Relaxed structures: In0.875Ga0.125As/In0.5Al0.3125Ga0.1875Sb on AlSb(001)

Each layer is strained to the substrate's lattice, and an alloy is one quasirandom cell.

Bulk In0.5Al0.3125Ga0.1875Sb, strained in its (001) plane (5 Al, 3 Ga, 8 In and 16 Sb atoms), relaxed in r2SCAN+rVV10:
32
Lattice="8.7186 0 0 0 8.7186 0 0 0 12.9963" pbc="T T T"
Al 0.034 4.401 0.859
Al 4.329 4.394 0.859
In 0.033 8.681 0.858
Al 4.325 8.678 0.861
Sb 6.539 4.46 2.345
Sb 2.183 4.366 2.444
Sb 6.447 8.618 2.44
Sb 2.273 8.711 2.539
Al 2.209 2.208 4.022
In 6.506 2.209 4.02
Ga 2.206 6.51 4.011
Ga 6.508 6.507 4.008
Sb 8.716 6.535 5.473
Sb 0.093 2.178 5.592
Sb 4.356 6.448 5.569
Sb 4.259 2.273 5.692
In 0.035 4.398 7.266
Al 4.324 4.4 7.262
In 0.039 8.674 7.263
In 4.325 8.68 7.261
Sb 6.446 4.365 8.829
Sb 6.541 0.004 8.931
Sb 2.274 4.462 8.944
Sb 2.183 8.617 9.045
In 2.212 2.211 10.608
In 6.503 2.218 10.606
Ga 2.215 6.506 10.607
In 6.511 6.509 10.602
Sb 0.1 6.445 12.173
Sb 8.716 2.276 12.292
Sb 4.263 6.535 12.271
Sb 4.358 2.177 12.392

A superlattice of the two layers (9 Al, 24 As, 8 Ga, 31 In and 24 Sb atoms), relaxed in r2SCAN:
96
Lattice="8.7186 0 0 0 8.7186 0 0 0 37.1407" pbc="T T T"
In 0.006 4.376 0.636
In 0.009 8.696 0.636
In 4.349 8.702 0.637
Ga 4.347 4.376 0.671
As 6.445 4.361 2.047
As 6.539 0.001 2.121
As 2.268 4.368 2.083
As 2.179 8.715 2.155
In 2.195 2.198 3.64
In 6.522 2.198 3.605
In 2.194 6.524 3.624
In 6.521 6.523 3.597
As 8.697 2.188 5.127
As 4.366 6.541 5.122
As 8.708 6.531 5.093
As 4.38 2.179 5.155
In 4.384 4.379 6.636
In 8.691 4.379 6.625
In 4.383 8.699 6.643
In 8.691 8.699 6.634
As 2.185 0.001 8.111
As 2.176 4.36 8.084
As 6.54 4.458 8.178
As 6.528 8.617 8.204
In 2.199 2.196 9.596
In 6.524 2.193 9.596
In 2.195 6.524 9.593
Ga 6.525 6.52 9.597
As 4.459 6.452 11.039
As 8.618 6.541 10.971
As 8.718 2.175 11.056
As 4.365 2.269 11.124
Ga 4.387 4.377 12.469
In 8.697 4.379 12.503
In 4.385 8.7 12.512
In 8.693 8.697 12.518
As 2.3 4.376 13.855
As 6.422 4.36 13.917
As 6.536 0.002 14.048
As 2.183 8.71 13.984
In 2.221 2.223 15.434
In 2.22 6.502 15.433
In 6.499 2.222 15.49
In 6.497 6.5 15.48
As 0.015 2.296 16.933
As 0.02 6.427 16.912
As 4.336 6.535 17.037
As 4.344 2.184 17.056
Al 0.022 4.376 18.302
Al 4.34 4.373 18.329
In 0.023 8.709 18.325
Al 4.338 8.703 18.323
Sb 6.544 4.428 19.817
Sb 2.177 4.361 19.89
Sb 6.443 8.646 19.918
Sb 2.278 -0.001 19.991
Al 2.208 2.212 21.485
In 6.508 2.212 21.523
Ga 2.203 6.508 21.463
Ga 6.508 6.503 21.456
Sb 8.714 6.532 22.938
Sb 4.356 6.449 23.032
Sb 0.105 2.177 23.076
Sb 4.249 2.274 23.174
In 0.037 4.401 24.748
Al 4.324 4.405 24.741
In 0.042 8.668 24.742
In 4.325 8.677 24.74
Sb 6.445 4.367 26.317
Sb 6.543 0.005 26.419
Sb 2.277 4.463 26.432
Sb 2.185 8.615 26.533
In 2.21 2.209 28.104
In 6.503 2.219 28.105
Ga 2.215 6.507 28.102
In 6.512 6.512 28.1
Sb 0.104 6.447 29.678
Sb 8.718 2.274 29.801
Sb 4.262 6.535 29.773
Sb 4.356 2.175 29.899
Al 0.038 4.404 31.365
Al 4.327 4.396 31.364
In 0.037 8.677 31.375
Al 4.322 8.673 31.372
Sb 6.539 4.47 32.845
Sb 2.186 4.369 32.96
Sb 6.443 8.603 32.954
Sb 2.279 8.707 33.068
Al 2.217 2.215 34.548
In 6.502 2.214 34.505
Ga 6.5 6.496 34.544
Ga 2.212 6.501 34.555
Sb 8.713 6.534 36.009
Sb 0.076 2.178 36.081
Sb 4.358 6.43 36.131
Sb 4.285 2.289 36.202
